Relaxed structures from a DFT study of Al on Hf's site next to a vacancy of O in HfO2 (P21/c)

They can include metastable forms and reference structures, such as a clean host or a free molecule. Learned potentials proposed many of the starting structures, and made any amorphous part.

A periodic cell (AlHf47O95, charge +1), relaxed in HSE06:
143
Lattice="-4.2463 10.3485 -5.2284 4.2463 10.3485 5.2284 11.134 -5.1742 -5.2284" pbc="T T T"
Hf 7.723 7.635 -9.09
O 6.413 6.548 -7.997
O 6.736 9.107 -7.76
O 6.645 4.03 -7.568
O 3.455 6.827 -7.075
O 8.51 1.713 -7.032
Hf 5.184 7.896 -6.771
Hf 0.002 7.993 -6.753
Hf 5.099 2.804 -6.738
Hf 7.318 0.212 -6.313
Hf 2.218 5.386 -6.318
Hf 2.245 10.53 -6.309
Hf 7.353 10.547 -6.331
O 8.953 4.322 -6.063
O 9.033 -0.874 -6.03
O 3.89 4.237 -5.976
Al 7.238 5.011 -5.998
O 9.037 9.343 -5.992
O 3.952 9.422 -6.028
O -1.208 9.473 -5.999
O 10.895 -3.822 -5.393
O 5.792 6.348 -5.419
O 10.891 6.542 -5.368
O 5.797 11.654 -5.356
O 5.757 1.32 -5.331
O 10.896 1.354 -5.349
O 0.647 6.506 -5.348
O 0.66 11.664 -5.331
O 10.895 11.689 -5.337
O 6.256 8.949 -5.141
O 1.117 9.02 -5.112
O 6.254 3.808 -5.043
O 8.103 6.11 -4.698
O 8.106 11.217 -4.456
O 8.075 0.884 -4.427
O 2.959 6.071 -4.442
O 2.985 11.216 -4.435
O -2.18 11.262 -4.381
Hf 9.761 4.979 -4.18
Hf 4.694 10.102 -4.156
Hf 9.771 -0.194 -4.142
Hf 4.646 4.962 -4.129
Hf -0.466 10.149 -4.138
Hf 9.793 10.124 -4.127
Hf 9.843 15.344 -4.064
Hf 6.92 7.49 -3.765
Hf 6.888 2.345 -3.657
Hf 12.01 2.383 -3.7
Hf 12.026 7.535 -3.694
Hf 1.766 7.555 -3.701
Hf 1.807 12.7 -3.722
Hf 6.918 12.71 -3.705
Hf 12.022 12.738 -3.669
O 8.647 -1.721 -3.409
O 3.465 3.475 -3.366
O 8.583 3.516 -3.393
O 3.478 8.649 -3.398
O 8.603 8.63 -3.406
O -1.647 8.652 -3.403
O 3.485 13.824 -3.404
O 8.64 13.821 -3.397
O -1.67 13.733 -3.265
O 5.338 6.435 -2.754
O 10.447 6.419 -2.757
O 5.325 1.238 -2.709
O 10.449 1.264 -2.735
O 0.197 6.452 -2.73
O 0.178 11.64 -2.715
O 5.332 11.602 -2.745
O 10.452 11.613 -2.723
O 5.344 16.784 -2.728
O 5.823 -1.27 -2.5
O 0.668 3.934 -2.515
O 5.783 3.906 -2.463
O 10.938 3.905 -2.493
O 0.667 9.112 -2.499
O 5.812 9.079 -2.515
O 10.915 9.087 -2.504
O 0.715 14.303 -2.481
O 5.811 14.261 -2.503
O 7.692 6.782 -1.911
O 2.509 1.687 -1.813
O 7.667 1.686 -1.811
O 12.787 1.672 -1.832
O 2.538 6.861 -1.829
O 12.766 6.875 -1.837
O 7.659 12.02 -1.849
O 2.507 12.063 -1.821
O 2.538 17.25 -1.828
Hf -0.918 2.819 -1.571
Hf 4.22 2.786 -1.505
Hf 9.371 2.805 -1.522
Hf -0.939 8.014 -1.526
Hf 4.244 7.973 -1.539
Hf 9.351 7.953 -1.537
Hf -0.689 13.247 -1.488
Hf 4.239 13.153 -1.528
Hf 1.327 0.208 -1.083
Hf 1.322 5.416 -1.104
Hf 6.463 5.373 -1.085
Hf 11.609 5.369 -1.079
Hf 1.344 10.556 -1.091
Hf 6.459 10.553 -1.103
Hf 1.374 15.804 -1.069
O 8.159 4.261 -0.764
O 13.317 4.291 -0.757
O 3.034 9.45 -0.79
O 8.151 9.419 -0.785
O 3.054 14.66 -0.794
O 2.989 4.235 -0.726
O 4.874 6.474 -0.118
O 10.039 6.489 -0.12
O 4.885 11.666 -0.131
O 5.339 3.835 0.144
O 10.496 3.835 0.117
O 0.202 3.875 0.059
O 0.174 9.049 0.108
O 5.354 9.003 0.116
O 10.49 9.011 0.113
O 0.282 14.229 0.119
O 5.359 14.186 0.112
O 0.235 19.392 0.182
O 2.062 6.039 0.804
O 7.226 6.086 0.772
O 12.372 6.064 0.796
O 2.067 11.22 0.79
O 7.213 11.238 0.774
O 2.089 16.448 0.802
Hf 3.767 4.955 1.096
Hf 8.93 4.96 1.088
Hf 3.788 10.128 1.088
Hf 8.916 10.124 1.083
Hf 3.804 15.321 1.084
Hf 6.02 7.547 1.524
Hf 11.169 7.542 1.525
Hf 6.02 12.713 1.52
O 2.589 8.647 1.831
O 7.721 8.664 1.841
O 2.591 13.83 1.804
O 4.455 6.434 2.497
O 4.444 11.608 2.477
O 4.91 9.092 2.753
Hf 3.337 7.984 3.72

A periodic cell (AlHf47O95, net moment 1 μB), relaxed in HSE06:
143
Lattice="-4.2463 10.3485 -5.2284 4.2463 10.3485 5.2284 11.134 -5.1742 -5.2284" pbc="T T T"
Hf 7.763 7.575 -8.988
O 6.233 6.568 -8.071
O 6.711 9.114 -7.737
O 6.666 4.05 -7.579
O 3.428 6.845 -7.061
O 8.519 1.703 -7.04
Hf 5.18 7.895 -6.772
Hf -0.011 7.981 -6.751
Hf 5.119 2.818 -6.745
Hf 7.331 0.211 -6.309
Hf 2.217 5.388 -6.315
Hf 2.24 10.532 -6.304
Hf 7.344 10.555 -6.325
O 9.046 -0.885 -6.02
O 3.902 4.252 -5.988
O 8.971 4.288 -6.03
Al 7.286 5.034 -5.993
O 3.943 9.429 -6.019
O 9.036 9.408 -6.007
O -1.206 9.463 -6.004
O 10.908 -3.846 -5.393
O 5.824 6.356 -5.43
O 10.883 6.515 -5.367
O 5.765 1.321 -5.335
O 10.896 1.342 -5.345
O 0.645 6.502 -5.343
O 0.654 11.669 -5.337
O 5.786 11.659 -5.348
O 10.891 11.683 -5.342
O 6.269 3.809 -5.059
O 1.115 9.015 -5.107
O 6.248 8.955 -5.129
O 8.087 6.04 -4.583
O 8.088 0.882 -4.431
O 2.966 6.067 -4.439
O -2.17 11.242 -4.404
O 2.976 11.219 -4.43
O 8.097 11.22 -4.441
Hf 9.784 4.964 -4.164
Hf 4.686 10.106 -4.154
Hf 9.791 -0.216 -4.133
Hf 4.664 4.961 -4.141
Hf -0.462 10.14 -4.133
Hf 9.798 10.128 -4.136
Hf 9.832 15.351 -4.08
Hf 6.925 7.491 -3.765
Hf 6.902 2.342 -3.667
Hf 12.019 2.376 -3.702
Hf 1.767 7.547 -3.696
Hf 12.022 7.542 -3.705
Hf 1.789 12.71 -3.712
Hf 6.919 12.715 -3.698
Hf 12.027 12.735 -3.678
O 8.609 -1.693 -3.397
O 3.481 3.466 -3.39
O 8.6 3.487 -3.388
O -1.64 8.641 -3.401
O 3.476 8.648 -3.399
O 8.614 8.621 -3.42
O -1.646 13.81 -3.363
O 3.485 13.824 -3.404
O 8.642 13.82 -3.397
O 5.338 6.437 -2.764
O 5.331 1.24 -2.717
O 10.453 1.265 -2.732
O 0.198 6.437 -2.728
O 10.452 6.426 -2.749
O 0.197 11.619 -2.729
O 5.336 11.605 -2.74
O 10.457 11.623 -2.726
O 5.334 16.78 -2.727
O 5.805 -1.269 -2.495
O 0.672 3.922 -2.504
O 5.794 3.912 -2.478
O 10.937 3.912 -2.494
O 0.669 9.1 -2.493
O 5.809 9.085 -2.51
O 10.919 9.095 -2.499
O 0.686 14.276 -2.494
O 5.811 14.263 -2.498
O 7.675 6.819 -1.882
O 2.518 1.692 -1.819
O 7.662 1.688 -1.807
O 12.78 1.688 -1.826
O 2.531 6.868 -1.827
O 12.769 6.878 -1.832
O 7.66 12.036 -1.834
O 2.519 12.055 -1.823
O 2.527 17.229 -1.825
Hf -0.901 2.805 -1.544
Hf 4.229 2.793 -1.516
Hf 9.37 2.802 -1.521
Hf -0.929 8.002 -1.518
Hf 4.241 7.978 -1.538
Hf 9.353 7.96 -1.537
Hf -0.83 13.187 -1.53
Hf 4.236 13.152 -1.529
Hf 1.331 0.211 -1.087
Hf 1.327 5.401 -1.092
Hf 6.465 5.38 -1.091
Hf 11.604 5.38 -1.082
Hf 1.336 10.565 -1.093
Hf 6.461 10.559 -1.102
Hf 1.341 15.76 -1.081
O 3.026 4.271 -0.772
O 8.166 4.273 -0.775
O 13.31 4.295 -0.771
O 8.16 9.436 -0.792
O 3.037 9.456 -0.791
O 3.044 14.647 -0.791
O 4.892 6.494 -0.129
O 10.023 6.495 -0.122
O 4.89 11.672 -0.129
O 5.356 3.839 0.127
O 10.495 3.835 0.119
O 0.228 3.852 0.101
O 0.2 9.033 0.11
O 5.357 9.013 0.118
O 10.488 9.012 0.116
O 0.248 14.205 0.117
O 5.357 14.189 0.117
O 0.235 19.379 0.169
O 2.078 6.059 0.792
O 7.22 6.073 0.778
O 12.342 6.058 0.794
O 2.071 11.229 0.787
O 7.211 11.231 0.782
O 2.076 16.429 0.797
Hf 3.784 4.957 1.088
Hf 8.927 4.96 1.087
Hf 3.788 10.13 1.086
Hf 8.917 10.126 1.085
Hf 3.791 15.313 1.088
Hf 6.019 7.543 1.525
Hf 11.161 7.546 1.532
Hf 6.023 12.715 1.521
O 2.594 8.65 1.83
O 7.721 8.654 1.834
O 2.594 13.825 1.815
O 4.451 6.432 2.495
O 4.45 11.606 2.476
O 4.914 9.089 2.748
Hf 3.339 7.986 3.721

A periodic cell (AlHf47O95, charge -1), relaxed in HSE06:
143
Lattice="-4.2463 10.3485 -5.2284 4.2463 10.3485 5.2284 11.134 -5.1742 -5.2284" pbc="T T T"
Hf 7.751 7.508 -8.931
O 6.074 6.598 -8.139
O 6.687 9.117 -7.723
O 6.705 4.11 -7.542
O 3.401 6.879 -7.054
O 8.544 1.703 -7.048
O 8.437 6.788 -7.044
Hf 5.164 7.909 -6.768
Hf -0.017 7.967 -6.754
Hf 5.172 2.874 -6.698
Hf 7.353 0.226 -6.312
Hf 2.227 5.401 -6.307
Hf 2.239 10.545 -6.307
Hf 7.334 10.561 -6.316
Al 7.534 5.387 -6.208
O 9.05 -0.891 -6.02
O 3.93 4.3 -6.019
O 9.021 4.293 -6.009
O -1.204 9.447 -6.015
O 3.939 9.447 -6.012
O 9.037 9.449 -6.006
O 10.92 -3.86 -5.398
O 5.897 6.365 -5.449
O 10.904 1.336 -5.342
O 5.809 1.365 -5.343
O 0.632 6.499 -5.343
O 10.9 6.494 -5.347
O 0.651 11.674 -5.345
O 5.778 11.665 -5.344
O 10.89 11.677 -5.347
O 1.118 9.007 -5.108
O 6.243 8.966 -5.115
O 8.113 6.029 -4.478
O 2.979 6.075 -4.46
O -2.152 11.234 -4.456
O 8.098 0.893 -4.442
O 2.965 11.22 -4.421
O 8.093 11.229 -4.426
Hf 4.729 4.93 -4.173
Hf 9.793 -0.221 -4.13
Hf 9.794 4.942 -4.141
Hf -0.45 10.131 -4.143
Hf 4.685 10.119 -4.146
Hf 9.807 10.141 -4.133
Hf 9.806 15.349 -4.092
Hf 6.934 7.497 -3.752
Hf 6.871 2.372 -3.712
Hf 12.026 2.368 -3.698
Hf 1.784 7.531 -3.698
Hf 12.024 7.543 -3.708
Hf 1.77 12.716 -3.7
Hf 6.94 12.733 -3.677
Hf 12.039 12.736 -3.682
O 8.574 -1.658 -3.387
O 3.48 3.49 -3.395
O 8.599 3.465 -3.4
O -1.633 8.648 -3.398
O 3.483 8.647 -3.397
O 8.624 8.634 -3.417
O -1.669 13.803 -3.378
O 3.478 13.827 -3.405
O 8.646 13.843 -3.389
O 5.355 6.445 -2.764
O 5.326 1.253 -2.735
O 10.453 1.266 -2.729
O 0.207 6.427 -2.729
O 10.461 6.432 -2.734
O 0.197 11.598 -2.73
O 5.345 11.618 -2.737
O 10.479 11.641 -2.728
O 5.327 16.783 -2.73
O 5.79 -1.258 -2.494
O 0.676 3.916 -2.5
O 5.82 3.929 -2.521
O 10.93 3.91 -2.492
O 0.681 9.092 -2.49
O 5.812 9.101 -2.503
O 10.93 9.105 -2.497
O 0.65 14.242 -2.492
O 5.805 14.273 -2.495
O 2.535 1.692 -1.834
O 7.635 1.71 -1.799
O 12.775 1.696 -1.817
O 2.537 6.861 -1.823
O 7.667 6.862 -1.844
O 12.777 6.876 -1.829
O 2.526 12.048 -1.825
O 7.668 12.076 -1.805
O 2.517 17.211 -1.828
Hf -0.891 2.801 -1.531
Hf 4.238 2.802 -1.538
Hf 9.35 2.794 -1.525
Hf -0.909 8.006 -1.51
Hf 4.251 7.977 -1.539
Hf 9.363 7.977 -1.533
Hf -0.972 13.1 -1.524
Hf 4.236 13.155 -1.531
Hf 1.342 0.215 -1.095
Hf 1.329 5.388 -1.083
Hf 6.469 5.395 -1.096
Hf 11.59 5.387 -1.084
Hf 1.338 10.563 -1.091
Hf 6.476 10.582 -1.106
Hf 1.312 15.723 -1.092
O 3.031 4.265 -0.772
O 8.173 4.291 -0.788
O 13.301 4.296 -0.782
O 3.047 9.456 -0.79
O 8.179 9.469 -0.798
O 3.033 14.636 -0.789
O 4.892 6.495 -0.127
O 10.007 6.508 -0.122
O 4.896 11.679 -0.129
O 0.224 3.837 0.115
O 5.364 3.84 0.111
O 10.492 3.839 0.123
O 0.235 9.018 0.12
O 5.367 9.014 0.12
O 10.487 9.028 0.117
O 0.223 14.186 0.119
O 5.357 14.195 0.117
O 0.229 19.371 0.168
O 2.081 6.049 0.8
O 7.213 6.065 0.783
O 12.313 6.061 0.783
O 2.088 11.233 0.788
O 7.215 11.235 0.788
O 2.068 16.421 0.793
Hf 3.78 4.932 1.099
Hf 8.927 4.96 1.088
Hf 3.797 10.127 1.083
Hf 8.915 10.129 1.089
Hf 3.786 15.313 1.088
Hf 6.013 7.534 1.526
Hf 11.153 7.558 1.532
Hf 6.03 12.726 1.519
O 2.603 8.645 1.829
O 7.722 8.648 1.822
O 2.599 13.824 1.819
O 4.445 6.417 2.493
O 4.462 11.604 2.474
O 4.916 9.08 2.747
Hf 3.34 7.986 3.723

A periodic cell (AlHf47O95, charge +1), relaxed in DD-r2SCAN (22% exact exchange):
143
Lattice="-4.2408 10.328 -5.2028 4.2408 10.328 5.2028 11.0645 -5.164 -5.2028" pbc="T T T"
Hf 7.659 7.621 -9.039
O 6.37 6.525 -7.933
O 6.684 9.092 -7.723
O 6.599 4.015 -7.544
O 8.431 1.734 -6.977
O 3.403 6.835 -7.022
Hf 5.056 2.798 -6.704
Hf 5.137 7.882 -6.733
Hf -0.018 7.976 -6.718
Hf 7.261 0.21 -6.28
Hf 2.185 5.375 -6.285
Hf 2.212 10.511 -6.279
Hf 7.294 10.526 -6.298
O 8.904 4.341 -6.057
O 8.984 -0.85 -6.017
O 3.864 4.249 -5.962
Al 7.19 5.011 -5.988
O 8.979 9.337 -5.972
O 3.927 9.426 -6.015
O -1.208 9.476 -5.986
O 10.815 -3.813 -5.354
O 5.736 6.348 -5.382
O 5.706 1.325 -5.298
O 10.818 1.355 -5.317
O 0.62 6.498 -5.314
O 10.818 6.533 -5.334
O 0.634 11.647 -5.301
O 5.743 11.637 -5.323
O 10.815 11.669 -5.304
O 6.214 8.937 -5.117
O 1.101 9.003 -5.09
O 6.218 3.808 -5.03
O 8.04 6.097 -4.671
O 8.008 0.864 -4.385
O 2.915 6.041 -4.401
O 2.943 11.179 -4.396
O 8.039 11.18 -4.418
O -2.192 11.228 -4.346
Hf 9.7 4.978 -4.162
Hf 9.713 -0.189 -4.121
Hf 4.613 4.958 -4.11
Hf -0.476 10.134 -4.116
Hf 4.658 10.09 -4.133
Hf 9.732 10.109 -4.104
Hf 9.785 15.317 -4.044
Hf 11.937 2.384 -3.682
Hf 1.743 7.546 -3.682
Hf 6.87 7.483 -3.744
Hf 11.954 7.525 -3.674
Hf 1.784 12.681 -3.703
Hf 6.87 12.692 -3.686
Hf 6.84 2.349 -3.642
Hf 11.946 12.72 -3.648
O 8.611 -1.738 -3.411
O 3.451 3.451 -3.367
O 8.54 3.499 -3.393
O -1.637 8.617 -3.404
O 3.463 8.616 -3.397
O 8.56 8.601 -3.399
O 3.469 13.782 -3.4
O 8.6 13.778 -3.396
O -1.664 13.698 -3.26
O 5.284 1.237 -2.691
O 10.382 1.261 -2.715
O 0.178 6.44 -2.71
O 5.295 6.422 -2.731
O 10.381 6.406 -2.738
O 0.164 11.615 -2.697
O 5.29 11.58 -2.724
O 10.385 11.587 -2.702
O 5.302 16.752 -2.708
O 5.792 -1.263 -2.491
O 0.663 3.93 -2.505
O 5.753 3.903 -2.458
O 10.881 3.902 -2.485
O 0.662 9.098 -2.49
O 5.782 9.064 -2.505
O 10.86 9.071 -2.494
O 5.78 14.237 -2.493
O 0.707 14.276 -2.473
O 7.636 6.784 -1.887
O 2.475 1.706 -1.787
O 7.608 1.706 -1.787
O 12.705 1.687 -1.806
O 2.504 6.87 -1.801
O 12.683 6.883 -1.808
O 7.602 12.015 -1.822
O 2.474 12.061 -1.793
O 2.504 17.238 -1.799
Hf -0.917 2.811 -1.559
Hf 4.195 2.78 -1.498
Hf 9.32 2.8 -1.513
Hf 9.302 7.937 -1.527
Hf -0.939 7.997 -1.519
Hf 4.219 7.956 -1.529
Hf 4.214 13.126 -1.518
Hf -0.693 13.218 -1.48
Hf 1.314 0.206 -1.077
Hf 1.308 5.405 -1.097
Hf 6.424 5.362 -1.077
Hf 11.546 5.357 -1.073
Hf 1.332 10.535 -1.085
Hf 6.421 10.531 -1.095
Hf 1.36 15.77 -1.061
O 8.127 4.272 -0.773
O 13.262 4.303 -0.769
O 8.12 9.419 -0.793
O 3.03 9.453 -0.802
O 3.047 14.651 -0.805
O 2.984 4.247 -0.737
O 4.841 6.466 -0.109
O 9.983 6.48 -0.113
O 4.853 11.647 -0.123
O 5.318 3.829 0.139
O 10.45 3.829 0.114
O 0.206 3.866 0.057
O 0.176 9.033 0.103
O 5.334 8.986 0.112
O 10.444 8.994 0.11
O 0.284 14.201 0.116
O 5.337 14.159 0.109
O 0.24 19.353 0.174
O 2.038 6.011 0.818
O 12.301 6.034 0.812
O 7.179 6.059 0.786
O 2.046 11.181 0.805
O 7.165 11.2 0.789
O 2.063 16.397 0.818
Hf 3.751 4.951 1.092
Hf 8.889 4.956 1.085
Hf 3.773 10.114 1.084
Hf 8.875 10.11 1.081
Hf 3.786 15.296 1.081
Hf 5.991 7.538 1.519
Hf 11.116 7.532 1.518
Hf 5.992 12.694 1.515
O 2.594 8.613 1.806
O 7.7 8.63 1.818
O 2.596 13.784 1.781
O 4.432 6.42 2.493
O 4.421 11.585 2.475
O 4.899 9.077 2.734
Hf 3.331 7.966 3.703

A periodic cell (AlHf47O95, net moment 1 μB), relaxed in DD-r2SCAN (22% exact exchange):
143
Lattice="-4.2408 10.328 -5.2028 4.2408 10.328 5.2028 11.0645 -5.164 -5.2028" pbc="T T T"
Hf 7.701 7.565 -8.942
O 6.184 6.55 -8.016
O 6.661 9.1 -7.703
O 6.62 4.04 -7.55
O 8.441 1.723 -6.986
O 3.377 6.854 -7.008
Hf 5.076 2.811 -6.711
Hf 5.133 7.882 -6.737
Hf -0.03 7.964 -6.718
Hf 7.275 0.21 -6.278
Hf 2.184 5.377 -6.283
Hf 2.208 10.513 -6.274
Hf 7.285 10.535 -6.293
O 8.998 -0.86 -6.008
O 3.877 4.265 -5.975
O 8.92 4.305 -6.019
Al 7.236 5.025 -5.97
O 3.919 9.435 -6.007
O 8.985 9.411 -5.993
O -1.205 9.466 -5.992
O 10.831 -3.834 -5.359
O 5.775 6.35 -5.398
O 5.714 1.324 -5.303
O 10.819 1.345 -5.313
O 0.618 6.495 -5.311
O 10.809 6.507 -5.335
O 5.734 11.643 -5.316
O 0.629 11.652 -5.307
O 10.813 11.665 -5.309
O 6.208 8.941 -5.108
O 1.1 8.998 -5.087
O 6.229 3.803 -5.042
O 8.022 6.017 -4.549
O 8.022 0.864 -4.392
O 2.924 6.039 -4.4
O -2.182 11.206 -4.371
O 2.934 11.182 -4.391
O 8.029 11.182 -4.402
Hf 9.734 -0.21 -4.113
Hf 4.631 4.957 -4.122
Hf 9.726 4.961 -4.144
Hf -0.47 10.125 -4.114
Hf 4.652 10.094 -4.132
Hf 9.739 10.114 -4.114
Hf 9.775 15.327 -4.059
Hf 11.947 2.378 -3.684
Hf 1.745 7.539 -3.678
Hf 6.876 7.483 -3.745
Hf 11.95 7.534 -3.687
Hf 1.767 12.693 -3.694
Hf 6.873 12.697 -3.679
Hf 11.952 12.719 -3.657
Hf 6.855 2.344 -3.65
O 8.571 -1.706 -3.399
O 3.468 3.443 -3.391
O 8.56 3.467 -3.389
O -1.63 8.609 -3.402
O 3.462 8.614 -3.399
O 8.574 8.59 -3.418
O -1.636 13.771 -3.365
O 3.471 13.782 -3.403
O 8.604 13.777 -3.397
O 5.29 1.239 -2.699
O 10.387 1.263 -2.714
O 0.181 6.426 -2.709
O 5.296 6.425 -2.744
O 10.386 6.414 -2.73
O 0.183 11.596 -2.711
O 5.294 11.583 -2.721
O 10.391 11.598 -2.706
O 5.292 16.748 -2.708
O 5.776 -1.261 -2.487
O 0.667 3.92 -2.497
O 5.764 3.909 -2.473
O 10.882 3.91 -2.487
O 0.664 9.087 -2.486
O 5.781 9.07 -2.503
O 10.864 9.08 -2.491
O 5.781 14.24 -2.491
O 0.679 14.251 -2.487
O 7.619 6.826 -1.857
O 2.485 1.712 -1.794
O 7.605 1.708 -1.781
O 12.698 1.706 -1.8
O 2.498 6.877 -1.8
O 12.687 6.887 -1.805
O 7.604 12.034 -1.808
O 2.488 12.053 -1.797
O 2.493 17.217 -1.798
Hf -0.9 2.799 -1.535
Hf 4.205 2.788 -1.509
Hf 9.32 2.797 -1.513
Hf 9.305 7.945 -1.528
Hf -0.927 7.986 -1.511
Hf 4.217 7.962 -1.53
Hf 4.212 13.126 -1.52
Hf -0.835 13.157 -1.525
Hf 1.319 0.211 -1.082
Hf 1.314 5.39 -1.087
Hf 6.428 5.369 -1.085
Hf 11.542 5.37 -1.076
Hf 1.325 10.544 -1.088
Hf 6.424 10.538 -1.096
Hf 1.327 15.727 -1.074
O 3.022 4.286 -0.787
O 8.136 4.286 -0.787
O 13.256 4.308 -0.784
O 8.13 9.438 -0.804
O 3.033 9.459 -0.804
O 3.038 14.64 -0.803
O 4.861 6.487 -0.123
O 9.968 6.488 -0.115
O 4.858 11.654 -0.122
O 0.233 3.845 0.096
O 5.337 3.833 0.121
O 10.451 3.83 0.114
O 0.205 9.017 0.104
O 5.337 8.996 0.112
O 10.442 8.996 0.111
O 0.251 14.178 0.113
O 5.336 14.163 0.112
O 0.241 19.343 0.162
O 2.055 6.032 0.805
O 7.173 6.046 0.792
O 12.272 6.03 0.809
O 2.049 11.191 0.8
O 7.163 11.193 0.795
O 2.052 16.381 0.812
Hf 3.77 4.955 1.083
Hf 8.888 4.956 1.083
Hf 3.774 10.116 1.081
Hf 8.877 10.112 1.081
Hf 3.775 15.29 1.084
Hf 5.991 7.535 1.519
Hf 11.108 7.537 1.524
Hf 5.996 12.697 1.513
O 2.6 8.617 1.804
O 7.701 8.62 1.809
O 2.6 13.781 1.789
O 4.428 6.421 2.489
O 4.428 11.584 2.471
O 4.903 9.076 2.729
Hf 3.335 7.97 3.703

A periodic cell (AlHf47O95, charge -1), relaxed in DD-r2SCAN (22% exact exchange):
143
Lattice="-4.2408 10.328 -5.2028 4.2408 10.328 5.2028 11.0645 -5.164 -5.2028" pbc="T T T"
Hf 7.686 7.5 -8.887
O 6.019 6.582 -8.091
O 6.638 9.103 -7.69
O 6.66 4.102 -7.513
O 8.466 1.724 -6.995
O 8.367 6.792 -6.995
O 3.35 6.889 -7.003
Hf 5.128 2.866 -6.664
Hf 5.118 7.896 -6.733
Hf -0.035 7.953 -6.721
Hf 7.297 0.225 -6.281
Hf 2.195 5.39 -6.276
Hf 2.207 10.526 -6.277
Hf 7.277 10.54 -6.285
Al 7.481 5.382 -6.179
O 9.003 -0.865 -6.008
O 3.905 4.312 -6.007
O 8.971 4.306 -5.994
O -1.202 9.452 -6.003
O 3.915 9.453 -6
O 8.988 9.452 -5.993
O 10.844 -3.847 -5.366
O 5.848 6.358 -5.42
O 10.828 1.34 -5.311
O 5.756 1.362 -5.312
O 0.607 6.493 -5.311
O 10.824 6.487 -5.316
O 5.728 11.649 -5.312
O 0.626 11.657 -5.315
O 10.814 11.661 -5.314
O 1.104 8.992 -5.088
O 6.203 8.951 -5.096
O 8.032 0.876 -4.403
O 2.939 6.049 -4.423
O 8.045 6.001 -4.441
O -2.166 11.2 -4.42
O 2.924 11.184 -4.382
O 8.026 11.19 -4.386
Hf 4.697 4.927 -4.157
Hf 9.735 -0.212 -4.11
Hf 9.735 4.938 -4.12
Hf -0.458 10.119 -4.123
Hf 4.651 10.107 -4.125
Hf 9.749 10.128 -4.112
Hf 9.749 15.324 -4.072
Hf 6.825 2.374 -3.696
Hf 11.955 2.371 -3.68
Hf 1.763 7.524 -3.681
Hf 6.887 7.49 -3.734
Hf 11.952 7.535 -3.69
Hf 1.749 12.698 -3.682
Hf 6.894 12.715 -3.66
Hf 11.964 12.722 -3.659
O 8.535 -1.669 -3.388
O 8.56 3.442 -3.4
O 3.463 3.471 -3.393
O -1.623 8.618 -3.397
O 3.47 8.615 -3.398
O 8.586 8.6 -3.418
O -1.659 13.764 -3.375
O 3.464 13.785 -3.404
O 8.61 13.798 -3.391
O 5.285 1.253 -2.717
O 10.388 1.265 -2.71
O 0.191 6.418 -2.709
O 5.314 6.434 -2.746
O 10.395 6.42 -2.716
O 0.182 11.578 -2.711
O 5.304 11.596 -2.718
O 10.412 11.618 -2.708
O 5.286 16.752 -2.711
O 5.761 -1.249 -2.487
O 0.67 3.915 -2.492
O 5.79 3.927 -2.514
O 10.876 3.907 -2.485
O 0.678 9.08 -2.483
O 5.784 9.087 -2.497
O 10.876 9.091 -2.49
O 0.647 14.221 -2.484
O 5.776 14.25 -2.488
O 2.504 1.711 -1.81
O 7.578 1.731 -1.773
O 12.694 1.715 -1.791
O 2.506 6.869 -1.798
O 7.61 6.871 -1.818
O 12.695 6.886 -1.802
O 2.495 12.048 -1.799
O 7.612 12.074 -1.779
O 2.486 17.201 -1.802
Hf -0.889 2.796 -1.524
Hf 4.213 2.798 -1.53
Hf 9.301 2.789 -1.517
Hf -0.907 7.991 -1.503
Hf 4.227 7.961 -1.532
Hf 9.314 7.961 -1.525
Hf -0.969 13.076 -1.516
Hf 4.212 13.13 -1.522
Hf 1.33 0.215 -1.09
Hf 1.317 5.378 -1.078
Hf 6.431 5.384 -1.092
Hf 11.529 5.377 -1.079
Hf 1.327 10.543 -1.085
Hf 6.439 10.561 -1.1
Hf 1.301 15.695 -1.085
O 3.026 4.278 -0.783
O 8.144 4.306 -0.801
O 13.247 4.31 -0.796
O 3.043 9.459 -0.804
O 8.15 9.473 -0.812
O 3.028 14.631 -0.801
O 4.861 6.488 -0.121
O 9.952 6.5 -0.116
O 4.865 11.661 -0.123
O 0.23 3.83 0.11
O 5.344 3.836 0.105
O 10.447 3.834 0.118
O 0.241 9.002 0.114
O 5.348 8.998 0.112
O 10.443 9.01 0.111
O 0.228 14.16 0.113
O 5.336 14.17 0.111
O 0.236 19.337 0.16
O 2.06 6.024 0.813
O 7.167 6.038 0.796
O 12.242 6.033 0.797
O 2.066 11.196 0.801
O 7.169 11.198 0.8
O 2.046 16.377 0.807
Hf 3.766 4.931 1.094
Hf 8.888 4.957 1.082
Hf 3.783 10.115 1.077
Hf 8.878 10.117 1.083
Hf 3.77 15.292 1.083
Hf 5.987 7.527 1.519
Hf 11.101 7.549 1.524
Hf 6.003 12.709 1.511
O 2.609 8.613 1.803
O 7.703 8.616 1.795
O 2.604 13.781 1.793
O 4.423 6.408 2.488
O 4.44 11.584 2.467
O 4.907 9.069 2.727
Hf 3.337 7.971 3.704
